Relaxed structures: P4/nmm LaOCl(001) on Pnma CsPbBr3(010)

4 cells of LaOCl(001) on 1 of CsPbBr3(010), with [010] along [001]; the film is strained by +2.8% and −3.2% in the plane and +0.5% along its normal. The learned potential PET-MAD placed the film on the substrate, for up to three pairs of terminations. DFT then relaxed up to 6 Å on each side of the interface, with the rest of the substrate held and the rest of the film rigid, and the same atoms of each slab alone.

The interface (24 Br, 24 Cl, 8 Cs, 24 La, 24 O and 8 Pb atoms), relaxed in r2SCAN+rVV10:
112
Lattice="7.9385 0 0 0 8.429 0 0 0 56" pbc="T T F"
Br 0.334 0.029 6.711
Br 3.622 4.257 6.715
Cs 7.91 3.66 6.998
Cs 4.011 7.874 6.998
Br 5.485 1.664 9.317
Br 6.424 5.88 9.319
Pb 3.96 4.213 9.638
Pb 0.011 8.424 9.634
Br 1.503 2.573 10.107
Br 2.468 6.785 10.107
Cs 3.791 0.582 12.669
Br 4.482 4.184 12.669
Cs 0.179 4.796 12.669
Br 7.426 8.398 12.669
Br 1.507 2.561 15.2
Br 2.463 6.776 15.2
Pb 0 0 15.608
Pb 3.969 4.215 15.608
Br 5.476 1.653 16.017
Br 6.432 5.868 16.017
Br 0.513 0.031 18.548
Cs 7.76 3.633 18.548
Br 3.457 4.245 18.548
Cs 4.148 7.847 18.548
Br 5.476 1.653 21.079
Br 6.432 5.868 21.079
Pb 0 0 21.487
Pb 3.969 4.215 21.487
Br 1.507 2.561 21.895
Br 2.463 6.776 21.895
Br 4.596 4.168 24.409
Br 7.321 8.384 24.412
Cs 3.744 0.542 24.502
Cs 0.235 4.751 24.522
Br 1.83 2.498 26.983
Br 2.175 6.715 26.972
Pb 7.889 0.224 27.311
Pb 4.046 4.44 27.311
Br 5.843 2.216 28.065
Br 6.104 6.422 28.063
Cl 3.877 0.122 30.226
Cl 0.135 0.166 30.209
Cl 0.143 4.339 30.227
Cl 3.882 4.382 30.211
La 5.979 2.255 31.515
La 5.978 6.469 31.515
La 2.008 2.256 31.594
La 2.01 6.471 31.595
O 5.987 0.148 32.718
O 5.97 4.363 32.718
O 1.998 0.148 32.811
O 0.009 2.247 32.787
O 4.011 2.263 32.78
O 2.021 4.362 32.812
O 0.008 6.477 32.781
O 4.01 6.462 32.787
La 0.009 0.149 34.011
La 4.008 0.148 33.983
La 0.011 4.363 33.983
La 4.01 4.363 34.011
Cl 2.01 2.255 35.328
Cl 5.979 2.255 35.328
Cl 2.01 6.47 35.328
Cl 5.979 6.47 35.328
Cl 0.025 0.149 37.134
Cl 3.995 0.149 37.134
Cl 0.025 4.364 37.134
Cl 3.995 4.364 37.134
La 2.01 2.257 38.471
La 5.979 2.257 38.471
La 2.01 6.471 38.471
La 5.979 6.471 38.471
O 2.01 0.149 39.68
O 5.979 0.149 39.68
O 0.025 2.257 39.704
O 3.994 2.257 39.704
O 2.01 4.364 39.68
O 5.979 4.364 39.68
O 0.025 6.471 39.704
O 3.994 6.471 39.704
La 0.025 0.149 40.913
La 3.994 0.149 40.913
La 0.025 4.364 40.913
La 3.994 4.364 40.913
Cl 2.01 2.255 42.25
Cl 5.979 2.255 42.25
Cl 2.01 6.47 42.25
Cl 5.979 6.47 42.25
Cl 0.025 0.149 44.057
Cl 3.995 0.149 44.057
Cl 0.025 4.364 44.057
Cl 3.995 4.364 44.057
La 2.013 2.258 45.409
La 5.982 2.258 45.409
La 2.013 6.472 45.409
La 5.982 6.472 45.409
O 2.015 0.15 46.614
O 5.984 0.15 46.614
O 0.03 2.258 46.637
O 3.999 2.258 46.637
O 2.015 4.365 46.614
O 5.984 4.365 46.614
O 0.03 6.472 46.637
O 3.999 6.472 46.637
La 0.027 0.149 47.846
La 3.997 0.149 47.846
La 0.027 4.364 47.846
La 3.997 4.364 47.846
Cl 2.011 2.257 49.262
Cl 5.98 2.257 49.262
Cl 2.011 6.471 49.262
Cl 5.98 6.471 49.262

The strained slab of P4/nmm LaOCl(001) alone (24 Cl, 24 La and 24 O atoms), relaxed in r2SCAN+rVV10:
72
Lattice="7.9385 0 0 0 8.429 0 0 0 33.6" pbc="T T F"
Cl 0.022 0.149 7.255
Cl 3.993 0.148 7.255
Cl 0.023 4.364 7.255
Cl 3.993 4.363 7.255
La 2.007 2.257 8.657
La 5.977 2.256 8.657
La 2.008 6.47 8.657
La 5.977 6.471 8.657
O 2.009 0.15 9.867
O 5.978 0.15 9.868
O 0.024 2.256 9.887
O 3.994 2.256 9.887
O 2.009 4.364 9.867
O 5.978 4.364 9.868
O 0.024 6.471 9.887
O 3.994 6.471 9.887
La 0.024 0.15 11.097
La 3.993 0.15 11.098
La 0.023 4.365 11.098
La 3.993 4.365 11.098
Cl 2.008 2.256 12.436
Cl 5.977 2.256 12.436
Cl 2.008 6.471 12.436
Cl 5.977 6.471 12.436
Cl 0.023 0.15 14.242
Cl 3.993 0.15 14.242
Cl 0.023 4.364 14.242
Cl 3.993 4.364 14.242
La 2.008 2.258 15.579
La 5.977 2.258 15.579
La 2.008 6.472 15.579
La 5.977 6.472 15.579
O 2.008 0.15 16.788
O 5.977 0.15 16.788
O 0.023 2.258 16.812
O 3.992 2.258 16.812
O 2.008 4.364 16.788
O 5.977 4.364 16.788
O 0.023 6.472 16.812
O 3.992 6.472 16.812
La 0.023 0.15 18.021
La 3.993 0.15 18.021
La 0.023 4.364 18.021
La 3.993 4.364 18.021
Cl 2.008 2.256 19.358
Cl 5.977 2.256 19.358
Cl 2.008 6.471 19.358
Cl 5.977 6.471 19.358
Cl 0.023 0.15 21.165
Cl 3.993 0.15 21.165
Cl 0.023 4.364 21.165
Cl 3.993 4.364 21.165
La 2.011 2.259 22.517
La 5.98 2.259 22.517
La 2.011 6.473 22.517
La 5.98 6.473 22.517
O 2.013 0.151 23.722
O 5.982 0.151 23.722
O 0.028 2.259 23.745
O 3.998 2.259 23.745
O 2.013 4.365 23.722
O 5.982 4.365 23.722
O 0.028 6.473 23.745
O 3.998 6.473 23.745
La 0.025 0.15 24.954
La 3.995 0.15 24.954
La 0.025 4.365 24.954
La 3.995 4.365 24.954
Cl 2.009 2.258 26.37
Cl 5.978 2.258 26.37
Cl 2.009 6.472 26.37
Cl 5.978 6.472 26.37

The interface (24 Br, 24 Cl, 8 Cs, 24 La, 24 O and 8 Pb atoms), relaxed in r2SCAN+rVV10:
112
Lattice="7.9385 0 0 0 8.429 0 0 0 56" pbc="T T F"
Br 1.505 2.503 6.847
Br 2.477 6.724 6.847
Pb 3.928 4.142 7.069
Pb 0.044 8.354 7.069
Br 5.606 1.722 7.628
Br 6.309 5.936 7.634
Br 0.515 0.004 9.895
Cs 7.768 3.653 9.946
Br 3.457 4.221 9.899
Cs 4.153 7.87 9.944
Br 5.476 1.653 12.492
Br 6.432 5.868 12.492
Pb 0 0 12.9
Pb 3.969 4.215 12.9
Br 1.507 2.561 13.308
Br 2.463 6.776 13.308
Cs 3.791 0.582 15.839
Br 4.482 4.184 15.839
Cs 0.179 4.796 15.839
Br 7.426 8.398 15.839
Br 1.507 2.561 18.37
Br 2.463 6.776 18.37
Pb 0 0 18.778
Pb 3.969 4.215 18.778
Br 5.476 1.653 19.187
Br 6.432 5.868 19.187
Br 0.513 0.031 21.718
Cs 7.76 3.633 21.718
Br 3.457 4.245 21.718
Cs 4.148 7.847 21.718
Br 6.354 5.879 24.25
Br 5.489 1.673 24.26
Pb 3.924 4.197 24.724
Pb 7.908 8.408 24.719
Br 1.5 2.506 24.94
Br 2.399 6.717 24.937
Cs 3.897 0.486 27.275
Cs 7.911 4.69 27.276
Br 4.066 4.133 27.685
Br 7.685 8.341 27.674
Cl 1.884 1.985 30.002
Cl 1.87 6.191 30.007
Cl 5.832 1.965 30.055
Cl 5.863 6.196 30.053
La 3.861 4.077 31.355
La 7.824 8.291 31.357
La 7.827 4.074 31.463
La 3.859 8.288 31.463
O 3.855 1.965 32.621
O 7.83 1.972 32.617
O 1.885 4.076 32.633
O 5.832 4.076 32.641
O 3.856 6.186 32.617
O 7.831 6.179 32.622
O 1.862 8.291 32.633
O 5.854 8.29 32.644
La 5.842 1.968 33.85
La 1.874 1.969 33.85
La 1.873 6.183 33.85
La 5.843 6.183 33.85
Cl 3.858 4.076 35.181
Cl 7.827 4.076 35.181
Cl 3.858 8.29 35.181
Cl 7.827 8.29 35.181
Cl 1.874 1.97 36.988
Cl 5.843 1.97 36.988
Cl 1.874 6.184 36.988
Cl 5.843 6.184 36.988
La 3.858 4.077 38.325
La 7.827 4.077 38.325
La 3.858 8.292 38.325
La 7.827 8.292 38.325
O 3.858 1.969 39.534
O 7.827 1.969 39.534
O 3.858 6.184 39.534
O 7.827 6.184 39.534
O 1.873 4.077 39.557
O 5.843 4.077 39.557
O 1.873 8.292 39.557
O 5.843 8.292 39.557
La 1.873 1.969 40.766
La 5.843 1.969 40.766
La 1.873 6.184 40.766
La 5.843 6.184 40.766
Cl 3.858 4.076 42.103
Cl 7.827 4.076 42.103
Cl 3.858 8.29 42.103
Cl 7.827 8.29 42.103
Cl 1.874 1.97 43.91
Cl 5.843 1.97 43.91
Cl 1.874 6.184 43.91
Cl 5.843 6.184 43.91
La 3.861 4.078 45.262
La 7.83 4.078 45.262
La 3.861 8.293 45.262
La 7.83 8.293 45.262
O 3.863 1.97 46.468
O 7.832 1.97 46.468
O 1.879 4.078 46.49
O 5.848 4.078 46.49
O 3.863 6.185 46.468
O 7.832 6.185 46.468
O 1.879 8.293 46.49
O 5.848 8.293 46.49
La 1.876 1.97 47.699
La 5.845 1.97 47.699
La 1.876 6.184 47.699
La 5.845 6.184 47.699
Cl 3.859 4.077 49.115
Cl 7.828 4.077 49.115
Cl 3.859 8.292 49.115
Cl 7.828 8.292 49.115
